Relaxed structures from a DFT study of an ordered monolayer of the sulfonic acid C18H38O3S (R-SO3H → RSO3* + ½ H2, R = octadecyl) on bare Co(0001)

They can include metastable forms, forms that only their symmetry keeps from distorting, and reference structures, such as a clean host or a free molecule. Many lattices were held, and may come from another functional. Learned potentials proposed many of the starting structures, and made any amorphous part.

A slab (18 C, 16 Co, 37 H, 3 O and 1 S atoms, net moment 26.9 μB), relaxed in rev-vdW-DF2 with the first 8 atoms held:
75
Lattice="2.4633 4.2666 0 -4.9267 0 0 0 0 48" pbc="T T F"
Co -2.463 1.422 1
Co 0 1.422 1
Co -1.232 3.555 1
Co 1.232 3.555 1
Co -3.695 0.711 3.001
Co -1.232 0.711 3.001
Co -2.463 2.844 3.001
Co 0 2.844 3.001
Co -2.478 1.417 5.033
Co -0.001 1.438 5.033
Co 1.245 3.549 5.029
Co -1.234 3.558 5.053
Co -1.233 0.712 6.923
Co -3.758 0.727 6.989
Co -2.442 2.792 6.988
Co 0.038 2.894 6.975
O 0.179 3.34 9.007
O -4.199 0.622 9.146
O -2.124 2.453 9.085
S -1.213 3.548 9.488
H -1.709 0.305 11.204
C -1.077 3.442 11.263
H -0.691 2.424 11.433
H -2.101 3.504 11.667
C -2.605 0.231 11.847
H -3.095 1.22 11.808
H -0.369 1.017 13.3
H 0.749 3.142 13.272
C 0.261 4.136 13.279
C -1.263 0.876 13.938
H -0.645 4.018 13.906
H -1.756 1.866 13.991
C -0.819 0.447 15.336
H 2.139 3.724 15.272
H -3.917 1.603 15.365
H -1.71 0.294 15.975
C 0.126 1.436 16.013
H -0.373 2.422 16.099
H -1.372 4.259 17.303
C -4.335 0.978 17.394
H -2.509 2.138 17.425
H -0.289 0.807 18.042
C -3.387 1.96 18.077
H 1.038 2.943 18.178
H -2.411 0.507 19.348
C -2.913 1.489 19.45
H -1.09 2.653 19.487
H -3.791 1.309 20.1
C -1.966 2.469 20.139
H -2.47 3.45 20.247
H -0.989 1.007 21.399
C -1.489 1.989 21.509
H 0.339 3.147 21.551
H -2.366 1.807 22.16
C -0.54 2.964 22.201
H -1.04 3.946 22.311
H 0.432 1.496 23.459
C -0.068 2.479 23.57
H 1.763 3.633 23.631
H -0.948 2.295 24.216
C 0.879 3.449 24.273
H -2.084 0.165 24.384
H -3.086 1.974 25.53
C 1.338 2.955 25.644
H -1.761 4.112 25.737
H 0.451 2.763 26.278
C -2.652 3.92 26.366
H -0.691 0.634 26.48
H -1.696 2.442 27.617
C -2.207 3.415 27.739
H -2.844 0.333 27.881
H 1.827 3.211 28.357
C -3.751 0.122 28.472
H -4.257 1.084 28.653
H -0.968 3.989 29.447

A slab (18 C, 16 Co, 37 H, 3 O and 1 S atoms, net moment 26.6 μB), relaxed in rev-vdW-DF2 with the first 8 atoms held:
75
Lattice="-4.9267 0 0 0 -4.2666 0 0 0 48" pbc="T T F"
Co -2.463 -2.844 1
Co 0 -2.844 1
Co -3.695 -0.711 1
Co -1.232 -0.711 1
Co -3.695 -3.555 3.001
Co -1.232 -3.555 3.001
Co -2.463 -1.422 3.001
Co 0 -1.422 3.001
Co -2.451 -2.833 5.029
Co -0.01 -2.833 5.028
Co -3.694 -0.722 5.024
Co -1.231 -0.706 5.063
Co -3.693 -3.555 6.9
Co -1.23 -3.537 6.981
Co -4.904 -1.425 6.996
Co -2.485 -1.423 7
O -1.22 -3.562 9.02
O -4.912 -1.383 9.09
O -2.477 -1.372 9.111
S -1.225 -0.694 9.482
H -4.492 -3.453 11.202
C -1.22 -0.579 11.26
H -2.061 -4.173 11.488
H -1.461 -1.585 11.644
H -4.059 -0.828 11.713
C -4.83 -0.045 11.815
C -0.065 -3.893 13.278
H -0.807 -3.074 13.34
H -3.228 -2.64 13.335
C -3.694 -3.443 13.943
H -0.496 -0.466 13.859
H -2.973 -0.016 13.948
C -3.897 -2.939 15.371
H -4.597 -2.081 15.361
H -2.089 -1.757 15.449
H -4.397 -3.728 15.969
H -1.912 -3.393 16.094
C -2.6 -2.527 16.061
H -3.487 -1.113 17.439
C -2.807 -1.987 17.474
H -0.977 -0.838 17.545
H -3.329 -2.75 18.086
H -0.834 -2.466 18.217
C -1.507 -1.588 18.166
H -2.379 -0.14 19.517
H -4.796 -4.159 19.641
C -1.712 -1.022 19.57
H -2.249 -1.768 20.19
H -4.674 -1.517 20.325
C -0.41 -0.632 20.265
H -1.275 -3.435 21.603
H -3.694 -3.201 21.743
C -0.616 -0.056 21.664
H -1.162 -0.793 22.286
C -4.241 -3.94 22.364
H -3.583 -0.561 22.425
H -0.18 -2.476 23.703
C -4.45 -3.366 23.764
H -2.602 -2.244 23.864
H -0.075 -4.104 24.381
H -2.494 -3.877 24.531
C -3.152 -2.989 24.474
H -4.034 -1.542 25.819
C -3.374 -2.429 25.878
H -1.535 -1.295 26.01
H -3.928 -3.175 26.482
C -2.086 -2.051 26.605
H -1.421 -2.934 26.659
C -2.326 -1.506 28.014
H -3.003 -0.634 27.952
H -0.492 -0.338 28.174
H -2.866 -2.267 28.608
C -1.043 -1.109 28.739
H -0.371 -1.973 28.862
H -1.253 -0.702 29.741

A slab (18 C, 16 Co, 37 H, 3 O and 1 S atoms, net moment 26.9 μB), relaxed in rev-vdW-DF2 with the first 8 atoms held:
75
Lattice="2.4633 4.2666 0 -4.9267 0 0 0 0 48" pbc="T T F"
Co -2.463 1.422 1
Co 0 1.422 1
Co -1.232 3.555 1
Co 1.232 3.555 1
Co -3.695 0.711 3.001
Co -1.232 0.711 3.001
Co -2.463 2.844 3.001
Co 0 2.844 3.001
Co -2.464 1.429 5.032
Co 0.016 1.429 5.034
Co -1.247 3.549 5.045
Co 1.23 3.555 5.037
Co -1.199 0.733 6.933
Co -3.67 0.694 6.968
Co -2.509 2.823 7.006
Co -0.018 2.857 6.974
O -0.627 4.251 8.836
O -2.61 2.829 9.066
S -1.88 3.991 9.644
O -0.233 0.918 9.808
H -0.733 2.552 11.067
C -1.301 3.477 11.249
H -2.065 0.528 11.283
H -2.217 3.235 11.816
C -2.926 0.287 11.929
H -3.521 1.214 12.028
H 0.551 3.126 13.205
C 0.014 4.09 13.308
H -0.655 1.028 13.361
C -1.536 0.83 14.002
H -0.86 3.879 13.955
H -2.064 1.801 14.096
H 1.906 3.661 15.292
C -1.071 0.372 15.384
H 0.743 1.548 15.432
H -1.953 0.187 16.026
C -0.14 1.364 16.075
H -0.652 2.342 16.168
H -1.628 4.19 17.363
C 0.325 0.903 17.455
H -2.786 2.077 17.502
H -0.557 0.721 18.099
C -3.667 1.893 18.146
H 0.748 2.872 18.242
H -2.692 0.449 19.429
C -3.201 1.428 19.525
H -1.383 2.6 19.574
H -4.083 1.245 20.169
C -2.265 2.414 20.218
H -2.774 3.393 20.318
H -1.29 0.963 21.494
C -1.797 1.943 21.595
H 0.021 3.114 21.645
H -2.679 1.759 22.239
C -0.859 2.926 22.291
H -1.368 3.905 22.397
H 0.117 1.468 23.557
C -0.39 2.447 23.664
H 1.432 3.613 23.728
H -1.271 2.259 24.307
C 0.548 3.425 24.367
H -2.422 0.138 24.474
H -3.411 1.961 25.634
C 1.006 2.939 25.742
H -2.101 4.107 25.836
H 0.118 2.745 26.374
C 1.934 3.914 26.463
H -1.038 0.626 26.568
H -2.034 2.45 27.729
C -2.55 3.421 27.841
H -3.195 0.35 27.979
H 1.483 3.218 28.458
C -4.102 0.14 28.569
H 0.312 1.101 28.738
H -1.321 4.019 29.55

A slab (18 C, 20 Co, 37 H, 3 O and 1 S atoms, net moment 32.9 μB), relaxed in rev-vdW-DF2 with the first 10 atoms held:
79
Lattice="-6.1583 -2.1333 0 0 -4.2666 0 0 0 48" pbc="T T F"
Co -3.695 -4.978 1
Co -4.927 -2.844 1
Co -2.463 -2.844 1
Co 0 -2.844 1
Co -1.232 -0.711 1
Co -4.927 -5.689 3.001
Co -3.695 -3.555 3.001
Co -1.232 -3.555 3.001
Co -2.463 -1.422 3.001
Co 0 -1.422 3.001
Co -6.144 -4.993 5.021
Co -4.915 -2.839 5.042
Co -2.476 -2.842 5.033
Co -1.245 -0.726 5.017
Co -3.697 -4.982 5.082
Co -1.228 -3.569 6.911
Co -0.006 -1.433 6.916
Co -4.976 -5.701 7.035
Co -3.7 -3.546 6.993
Co -2.421 -1.437 7.009
O -3.671 -3.578 9.023
O -2.413 -1.387 9.08
O -4.938 -5.64 9.243
S -3.654 -4.964 9.526
H -1.956 -3.28 11.047
C -3.464 -4.809 11.294
H -1.31 -0.637 11.261
H -4.3 -4.171 11.628
C -2.094 -4.214 11.622
H -3.601 -1.551 11.719
H -0.369 -2.455 12.852
H -5.914 -6.233 13.066
C -1.911 -3.948 13.115
C -0.524 -3.388 13.43
H -2.684 -3.239 13.473
H -2.07 -4.882 13.688
H -4.909 -3.76 14.649
H -4.302 -5.408 14.861
C -0.301 -3.113 14.915
C -5.069 -4.694 15.224
H -1.068 -2.4 15.278
H -0.461 -4.046 15.491
H -3.291 -2.934 16.442
H -2.685 -4.581 16.658
C -4.842 -4.419 16.709
C -3.453 -3.866 17.018
H -5.61 -3.706 17.071
H -5.004 -5.352 17.284
H -1.674 -2.108 18.232
H -1.072 -3.755 18.46
C -3.229 -3.588 18.503
C -1.839 -3.037 18.814
H -3.996 -2.873 18.863
H -3.393 -4.52 19.08
H -0.059 -1.276 20.022
H -5.62 -5.056 20.264
C -1.619 -2.75 20.298
C -0.228 -2.2 20.61
H -2.385 -2.031 20.65
H -1.787 -3.677 20.881
H -4.602 -2.573 21.825
H -4.016 -4.222 22.074
C -0.014 -1.905 22.093
C -4.781 -3.495 22.413
H -0.778 -1.18 22.436
H -0.191 -2.828 22.68
H -2.999 -1.738 23.644
H -2.421 -3.389 23.898
C -4.577 -3.198 23.897
C -3.187 -2.66 24.23
H -5.341 -2.469 24.232
H -4.763 -4.119 24.483
H -1.387 -0.904 25.479
C -2.992 -2.362 25.717
H -0.821 -2.564 25.762
C -1.597 -1.831 26.039
H -3.756 -1.63 26.042
H -3.185 -3.281 26.3
H -1.48 -1.609 27.111

A slab (18 C, 20 Co, 37 H, 3 O and 1 S atoms, net moment 33 μB), relaxed in rev-vdW-DF2 with the first 10 atoms held:
79
Lattice="-6.1583 -2.1333 0 0 -4.2666 0 0 0 48" pbc="T T F"
Co -3.695 -4.978 1
Co -4.927 -2.844 1
Co -2.463 -2.844 1
Co 0 -2.844 1
Co -1.232 -0.711 1
Co -4.927 -5.689 3.001
Co -3.695 -3.555 3.001
Co -1.232 -3.555 3.001
Co -2.463 -1.422 3.001
Co 0 -1.422 3.001
Co -6.148 -4.989 5.037
Co -2.477 -2.858 5.032
Co -1.234 -0.719 5.012
Co -3.717 -4.971 5.053
Co -4.911 -2.837 5.064
Co -1.236 -3.562 6.937
Co -2.447 -1.43 6.925
Co -0.02 -1.428 6.935
Co -4.95 -5.686 7.043
Co -3.673 -3.56 7.037
O -5.129 -5.842 9.021
O -3.43 -3.352 8.998
S -4.359 -2.542 9.878
H -2.669 -0.964 10.227
O -5.22 -3.344 10.718
C -3.251 -1.602 10.911
H -1.708 -3.1 11.099
H -3.913 -5.222 11.512
C -2.355 -2.497 11.761
H -0.941 -0.904 12.093
H -2.972 -3.196 12.353
H -6.042 -5.244 12.713
C -1.475 -1.659 12.691
C -0.45 -2.503 13.445
H -2.112 -1.108 13.411
H -5.092 -3.111 13.583
H -0.968 -3.225 14.105
C -5.629 -3.799 14.264
H -4.087 -5.311 14.35
C -4.621 -4.636 15.047
H -0.031 -1.018 14.966
H -3.054 -3.148 15.123
H -5.161 -5.304 15.746
C -3.607 -3.801 15.825
H -2.075 -1.057 15.946
H -4.144 -3.116 16.509
C -2.613 -4.638 16.628
H -1.057 -3.14 16.707
H -3.166 -5.292 17.33
C -1.602 -3.801 17.408
H -0.054 -1.041 17.508
H -2.14 -3.124 18.099
C -0.599 -0.371 18.2
H -5.214 -5.259 18.3
H -1.145 -1.04 18.893
C -5.754 -5.934 18.992
H -4.199 -3.168 19.077
H -0.141 -3.137 19.69
C -4.744 -2.504 19.775
H -3.194 -5.268 19.872
H -5.284 -3.18 20.466
C -3.741 -1.667 20.566
H -2.207 -3.186 20.678
H -4.288 -5.26 21.254
C -2.741 -2.501 21.364
H -1.165 -1.025 21.425
H -3.288 -3.154 22.07
C -1.725 -1.661 22.136
H -0.209 -3.197 22.293
H -2.26 -0.962 22.805
H -5.345 -3.128 22.991
C -0.74 -2.49 22.959
C -5.879 -3.772 23.714
H -1.302 -3.118 23.678
H -4.306 -5.281 23.867
H -0.256 -0.949 24.39
C -4.863 -4.585 24.517
H -4.13 -3.931 25.015
H -5.359 -5.188 25.295

A slab (18 C, 20 Co, 37 H, 3 O and 1 S atoms, net moment 32.9 μB), relaxed in rev-vdW-DF2 with the first 10 atoms held:
79
Lattice="-6.1583 -2.1333 0 0 -4.2666 0 0 0 48" pbc="T T F"
Co -3.695 -4.978 1
Co -4.927 -2.844 1
Co -2.463 -2.844 1
Co 0 -2.844 1
Co -1.232 -0.711 1
Co -4.927 -5.689 3.001
Co -3.695 -3.555 3.001
Co -1.232 -3.555 3.001
Co -2.463 -1.422 3.001
Co 0 -1.422 3.001
Co -3.679 -4.969 5.046
Co -4.908 -2.857 5.023
Co -0.008 -2.857 5.013
Co -1.242 -0.707 5.032
Co -2.463 -2.845 5.083
Co -4.926 -5.696 6.916
Co -6.149 -3.567 6.908
Co -3.737 -3.562 7.041
Co -1.184 -3.568 6.994
Co -2.462 -1.41 7.003
O -1.146 -3.532 9.042
O -2.393 -1.45 9.063
O -3.667 -3.509 9.242
S -2.376 -2.847 9.528
H 0 -2.858 11.114
H -0.639 -1.223 11.227
C -2.143 -2.782 11.302
C -0.75 -2.242 11.639
H -2.285 -3.815 11.661
H -2.963 -2.158 11.698
H -4.487 -4.53 12.828
H -5.054 -2.885 13.135
C -0.458 -2.255 13.141
C -5.188 -3.939 13.451
H -0.608 -3.279 13.536
H -1.18 -1.613 13.684
H -2.682 -4.242 14.541
C -4.803 -4.093 14.923
H -3.219 -2.613 14.965
H -4.95 -5.148 15.226
C -3.361 -3.683 15.216
H -5.492 -3.501 15.556
H -0.823 -4.061 16.245
C -2.939 -3.931 16.664
H -1.358 -2.453 16.741
H -3.078 -5.004 16.905
C -1.493 -3.532 16.951
H -3.616 -3.382 17.348
H -5.096 -1.822 17.954
C -1.053 -3.833 18.384
H -5.631 -4.489 18.473
H -1.187 -0.647 18.588
C -5.765 -5.571 18.67
H -1.724 -3.31 19.094
H -3.204 -1.751 19.676
C -5.322 -5.887 20.097
H -3.737 -4.415 20.189
H -5.457 -2.703 20.293
C -3.874 -5.496 20.387
H -5.99 -5.369 20.813
H -1.319 -1.686 21.429
C -3.443 -1.543 21.819
H -1.855 -4.342 21.915
H -3.584 -2.624 22.018
C -1.998 -1.154 22.124
H -4.118 -5.287 22.525
H -5.618 -3.754 23.226
C -1.59 -1.451 23.567
H -6.149 -6.394 23.66
H -1.738 -2.528 23.776
C -0.149 -1.065 23.892
H -2.273 -0.917 24.255
H -3.778 -3.646 25.02
C -5.927 -3.463 25.35
H -4.299 -2.015 25.491
H -6.097 -4.531 25.582
C -4.479 -3.089 25.665
H -0.452 -0.764 26.011
H -4.218 -3.308 26.712

A slab (18 C, 24 Co, 37 H, 3 O and 1 S atoms, net moment 39.8 μB), relaxed in rev-vdW-DF2 with the first 12 atoms held:
83
Lattice="-1.2317 6.3999 0 -4.9267 0 0 0 0 48" pbc="T T F"
Co -4.927 1.422 1
Co -2.463 1.422 1
Co -3.695 3.555 1
Co -1.232 3.555 1
Co -4.927 5.689 1
Co -2.463 5.689 1
Co -3.695 0.711 3.001
Co -1.232 0.711 3.001
Co -4.927 2.844 3.001
Co -2.463 2.844 3.001
Co -3.695 4.978 3.001
Co -1.232 4.978 3.001
Co -4.936 1.412 5.024
Co -2.451 1.412 5.026
Co -3.692 3.564 5.023
Co -1.231 3.571 5.029
Co -4.924 5.671 5.047
Co -2.46 5.689 5.09
Co -3.695 0.723 6.922
Co -4.918 2.833 6.922
Co -2.47 2.842 6.922
Co -1.234 0.754 7.035
Co -3.705 4.954 7.02
Co -1.212 4.958 7.03
O -1.285 0.72 9.147
O -3.662 4.92 9.096
O -1.224 5.01 9.153
S -2.478 5.685 9.545
H -0.68 3.474 11.28
C -2.563 5.713 11.324
H -3.159 3.636 11.397
H -3.508 6.248 11.521
H -1.727 6.352 11.649
C -2.544 4.338 11.987
C -1.155 3.75 12.238
H -4.282 1.616 12.639
H -1.881 1.772 12.703
H -5.439 4.526 12.701
H -3.057 4.448 12.96
C -1.241 2.541 13.172
C -4.825 1.925 13.555
H -4.189 2.695 14.031
H -4.291 6.232 14.011
H -1.898 6.354 14.035
H -1.769 2.839 14.1
C -4.962 0.733 14.503
C -3.627 0.119 14.918
H -5.605 4.525 15.303
H -3.011 0.885 15.426
H -0.587 1.05 15.41
H -3.081 4.428 15.374
C -5.009 5.298 15.825
C -3.677 4.698 16.268
H -4.421 2.699 16.628
H -1.904 2.598 16.708
H -5.6 5.576 16.72
H -3.086 5.468 16.8
C -3.831 3.468 17.161
C -2.499 2.868 17.603
H -0.738 0.747 18.038
H -3.253 0.872 17.971
H -1.907 3.638 18.134
H -4.427 3.735 18.055
C -2.653 1.639 18.498
C -1.323 1.031 18.935
H -3.318 5.444 19.327
H -3.241 1.912 19.397
H -5.73 5.312 19.39
H -0.719 1.801 19.452
C -2.714 6.214 19.845
C -1.386 5.604 20.286
H -2.069 0.101 20.739
H -4.572 3.489 20.712
H -2.162 3.624 20.702
H -5.707 6.376 20.798
C -1.542 4.392 21.205
C -5.137 3.771 21.621
H -0.975 1.77 22.038
H -4.523 4.535 22.13
H -2.105 4.689 22.111
C -5.296 2.551 22.527
H -4.321 2.107 22.786
H -0.876 2.821 23.468

A slab (18 C, 24 Co, 37 H, 3 O and 1 S atoms, net moment 39.9 μB), relaxed in rev-vdW-DF2 with the first 12 atoms held:
83
Lattice="-1.2317 6.3999 0 -4.9267 0 0 0 0 48" pbc="T T F"
Co -4.927 1.422 1
Co -2.463 1.422 1
Co -3.695 3.555 1
Co -1.232 3.555 1
Co -4.927 5.689 1
Co -2.463 5.689 1
Co -3.695 0.711 3.001
Co -1.232 0.711 3.001
Co -4.927 2.844 3.001
Co -2.463 2.844 3.001
Co -3.695 4.978 3.001
Co -1.232 4.978 3.001
Co -2.476 1.412 5.035
Co -3.711 3.548 5.042
Co -1.217 3.542 5.039
Co -4.93 5.704 5.039
Co -2.463 5.68 5.017
Co -4.912 1.429 5.071
Co -1.233 0.697 6.931
Co -2.461 2.85 6.936
Co -3.684 4.971 6.945
Co -1.244 4.983 6.944
Co -3.684 0.693 7.053
Co -4.942 2.863 7.072
O -3.503 0.832 9.023
O -4.945 2.842 9.07
H -1.367 0.727 9.893
S -4.238 1.812 9.917
H -5.818 5.331 10.457
C -0.616 0.859 10.688
O -3.362 2.402 10.901
C -1.4 5.911 11.25
H -1.049 1.534 11.445
H -2.326 5.349 11.481
H -4.587 4.034 12.11
H -3.296 0.151 12.291
C -5.445 5.968 12.499
C -5.063 4.561 12.956
H -1.056 3.99 13.192
H -4.742 0.114 13.305
H -3.151 2.679 13.545
H -3.231 5.156 13.949
C -4.112 4.513 14.151
C -3.639 3.09 14.45
H -4.52 2.444 14.634
H -1.664 1.21 14.93
H -4.6 4.947 15.046
H -1.819 3.664 15.476
C -2.68 2.984 15.633
C -2.169 1.561 15.853
H -3.03 0.881 15.998
H -1.421 6.064 16.312
H -3.18 3.343 16.554
H -5.28 2.113 16.897
C -1.212 1.428 17.035
C -0.699 0.004 17.236
H -2.79 5.719 17.373
H -4.885 4.497 17.707
H -1.719 1.768 17.96
H -3.811 0.55 18.284
C -5.903 6.266 18.421
C -5.393 4.842 18.629
H -1.326 4.159 18.77
H -3.413 2.937 19.123
H -0.254 0.21 19.344
H -3.578 5.394 19.672
C -4.439 4.712 19.815
C -3.929 3.29 20.038
H -4.79 2.608 20.178
H -1.959 1.388 20.567
H -4.948 5.065 20.735
H -2.122 3.852 21.086
C -2.984 3.173 21.233
C -2.476 1.754 21.476
H -3.337 1.074 21.626
H -1.753 6.225 22.022
H -3.501 3.537 22.143
H -0.668 2.32 22.517
C -1.531 1.646 22.673
C -1.038 0.219 22.913
H -3.111 5.94 23.13
H -2.048 2.019 23.578
H -0.335 0.165 23.76

A slab (18 C, 24 Co, 37 H, 3 O and 1 S atoms, net moment 39.5 μB), relaxed in rev-vdW-DF2 with the first 12 atoms held:
83
Lattice="-7.39 0 0 0 -4.2666 0 0 0 48" pbc="T T F"
Co -4.927 -2.844 1
Co -2.463 -2.844 1
Co 0 -2.844 1
Co -6.158 -0.711 1
Co -3.695 -0.711 1
Co -1.232 -0.711 1
Co -6.158 -3.555 3.001
Co -3.695 -3.555 3.001
Co -1.232 -3.555 3.001
Co -4.927 -1.422 3.001
Co -2.463 -1.422 3.001
Co 0 -1.422 3.001
Co -4.946 -2.859 5.044
Co -2.47 -2.854 5.02
Co -3.702 -0.72 5.026
Co -1.222 -0.724 5.039
Co -7.374 -2.843 5.061
Co -6.177 -0.706 5.056
Co -1.263 -3.559 6.934
Co -3.683 -3.562 6.958
Co -4.907 -1.434 6.95
Co -2.492 -1.427 6.953
Co -0.026 -1.43 7.024
Co -6.137 -3.573 7.059
O -0.368 -1.714 8.956
O -6.056 -3.477 9.06
S -6.891 -2.543 9.888
H -1.203 -4.125 10.026
C -0.7 -3.51 10.79
O -6.112 -1.753 10.813
H -2.139 -1.898 10.888
H -3.339 -4.027 11.348
H -0.109 -4.178 11.436
C -1.689 -2.646 11.565
C -2.808 -3.502 12.166
H -4.225 -1.886 12.311
H -1.16 -2.096 12.363
H -5.444 -4.063 12.67
H -2.373 -0.021 12.812
C -3.817 -2.677 12.962
C -4.973 -3.514 13.507
H -6.432 -1.926 13.53
H -3.301 -2.168 13.799
H -0.271 -4.087 13.985
C -6.031 -2.682 14.23
H -4.581 -0.021 14.194
C -7.178 -3.514 14.802
H -1.262 -1.929 14.832
H -5.554 -2.113 15.051
H -2.468 -4.096 15.32
C -0.844 -2.681 15.529
H -6.771 -0.007 15.496
C -1.981 -3.509 16.124
H -3.456 -1.927 16.142
H -0.356 -2.101 16.336
H -4.655 -4.091 16.639
H -1.562 -4.254 16.827
C -3.037 -2.671 16.845
C -4.174 -3.499 17.442
H -5.664 -1.931 17.44
H -2.551 -2.085 17.649
H -6.831 -4.107 17.979
H -3.754 -4.238 18.151
C -5.234 -2.66 18.154
H -0.485 -1.947 18.738
C -6.359 -3.49 18.769
H -4.751 -2.055 18.945
H -1.625 -4.12 19.308
H -5.929 -4.207 19.494
C -0.044 -2.656 19.465
C -1.154 -3.496 20.093
H -2.659 -1.943 20.082
H -6.963 -2.03 20.247
H -3.81 -4.126 20.568
H -0.709 -4.206 20.815
C -2.233 -2.673 20.795
C -3.36 -3.525 21.379
H -4.91 -1.985 21.39
H -1.77 -2.073 21.601
H -2.932 -4.253 22.09
C -4.454 -2.717 22.077
H -5.259 -3.372 22.45
H -4.051 -2.157 22.937
